Relaxed structures: Fm-3m Al(110) on Pm-3n V3Si(110)

3 cells of Al(110) on 1 of V3Si(110), with [1-1-2] along [001]; the film is strained by −4.1% and −4.1% in the plane and +4.6% along its normal. The learned potential PET-MAD placed the film on the substrate, for up to three pairs of terminations. DFT then relaxed up to 6 Å on each side of the interface, with the rest of the substrate held and the rest of the film rigid, and the same atoms of each slab alone.

The interface (Al27Si8V24), relaxed in r2SCAN+rVV10:
59
Lattice="4.6735 0 0 0 6.6093 0 0 0 38.4" pbc="T T F"
Si 2.34 3.369 6.695
Si 0.002 6.536 6.692
V 0.002 4.045 7.241
V 2.338 5.863 7.245
V 1.168 1.649 8.15
V 3.507 1.648 8.15
V 2.336 4.215 8.993
V 4.673 5.692 8.99
Si 2.335 0.012 9.767
Si 4.672 3.287 9.767
V 4.673 0.827 10.587
V 2.337 2.474 10.588
V 1.169 4.955 11.419
V 3.507 4.957 11.419
V 2.337 0.826 12.234
V 0 2.478 12.234
Si 0 0 13.06
Si 2.337 3.305 13.06
V 4.668 4.132 13.869
V 2.348 5.778 13.864
V 1.17 1.656 14.714
V 3.501 1.654 14.686
V 2.326 4.117 15.536
V 0.003 5.789 15.536
Si 2.318 0.023 16.294
Si 4.668 3.276 16.305
V 4.672 0.862 17.232
V 2.298 2.421 17.224
V 3.561 5.018 17.715
V 1.242 4.849 18.091
V 2.511 0.521 18.798
V 4.224 2.731 18.8
Al 0.195 0.346 19.855
Al 1.807 2.716 19.964
Al 3.268 4.881 20.203
Al 2.495 0.485 21.511
Al 4.128 2.599 21.504
Al 0.959 4.842 21.503
Al 0.188 0.446 22.997
Al 1.774 2.65 23.004
Al 3.316 4.854 23.009
Al 2.531 0.444 24.503
Al 4.11 2.652 24.503
Al 0.983 4.851 24.493
Al 0.207 0.444 25.999
Al 1.764 2.647 25.999
Al 3.322 4.85 25.999
Al 2.542 0.444 27.478
Al 4.1 2.647 27.478
Al 0.984 4.85 27.478
Al 0.206 0.441 28.937
Al 1.764 2.644 28.937
Al 3.322 4.847 28.937
Al 2.542 0.438 30.431
Al 4.1 2.641 30.431
Al 0.984 4.844 30.431
Al 0.204 0.438 31.873
Al 1.762 2.641 31.873
Al 3.32 4.844 31.873

The strained slab of Fm-3m Al(110) alone (Al27), relaxed in r2SCAN+rVV10:
27
Lattice="4.6735 0 0 0 6.6093 0 0 0 25.6" pbc="T T F"
Al 0.204 0.455 6.944
Al 1.762 2.658 6.944
Al 3.319 4.861 6.944
Al 2.541 0.456 8.344
Al 4.099 2.659 8.344
Al 0.983 4.862 8.344
Al 0.205 0.457 9.836
Al 1.763 2.66 9.836
Al 3.321 4.863 9.836
Al 2.542 0.459 11.304
Al 4.1 2.662 11.304
Al 0.985 4.865 11.304
Al 0.206 0.46 12.798
Al 1.764 2.663 12.798
Al 3.322 4.866 12.798
Al 2.542 0.46 14.277
Al 4.1 2.663 14.277
Al 0.984 4.866 14.277
Al 0.206 0.457 15.736
Al 1.764 2.66 15.736
Al 3.322 4.863 15.736
Al 2.542 0.454 17.231
Al 4.099 2.657 17.231
Al 0.984 4.86 17.231
Al 0.204 0.454 18.672
Al 1.761 2.657 18.672
Al 3.319 4.86 18.672

The interface (Al27Si8V24), relaxed in r2SCAN+rVV10:
59
Lattice="4.6735 0 0 0 6.6093 0 0 0 40.32" pbc="T T F"
Si 0.002 6.562 7.313
V 0.003 4.077 8.023
V 2.338 5.958 8.008
V 1.148 1.619 8.889
V 3.522 1.623 8.882
V 2.335 4.191 9.508
V 0 5.684 9.632
Si 4.671 3.301 10.468
Si 2.336 6.604 10.477
V 2.336 2.51 11.234
V 4.673 0.833 11.264
V 1.167 4.956 12.098
V 3.51 4.958 12.1
V 2.337 0.826 12.906
V 0 2.478 12.906
Si 0 0 13.732
Si 2.337 3.305 13.732
V 0 4.131 14.558
V 2.337 5.783 14.558
V 1.167 1.655 15.372
V 3.506 1.657 15.361
V 2.338 4.152 16.219
V 4.669 5.772 16.233
Si 2.329 0 17.012
Si 0.007 3.315 17.005
V 2.348 2.455 17.828
V 4.667 0.868 17.858
V 3.497 4.957 18.645
V 1.164 4.947 18.703
V 2.257 0.85 19.448
V 0.059 2.538 19.451
Si 2.424 3.245 20.205
Al 4.571 0.089 20.339
Al 2.249 5.729 21.241
Al 0.078 4.148 21.322
Al 1.236 1.649 22.04
Al 2.599 3.768 22.944
Al 4.301 6.173 22.991
Al 0.304 3.8 24.25
Al 3.406 1.659 24.33
Al 1.913 6.084 24.289
Al 1.087 1.643 25.809
Al 2.628 3.856 25.826
Al 4.238 6.031 25.831
Al 3.43 1.639 27.337
Al 0.315 3.842 27.337
Al 1.873 6.045 27.337
Al 1.093 1.639 28.816
Al 2.651 3.842 28.816
Al 4.208 6.045 28.816
Al 3.43 1.637 30.275
Al 0.315 3.84 30.275
Al 1.872 6.043 30.275
Al 1.092 1.634 31.769
Al 2.65 3.837 31.769
Al 4.208 6.04 31.769
Al 3.428 1.634 33.211
Al 0.312 3.837 33.211
Al 1.87 6.04 33.211
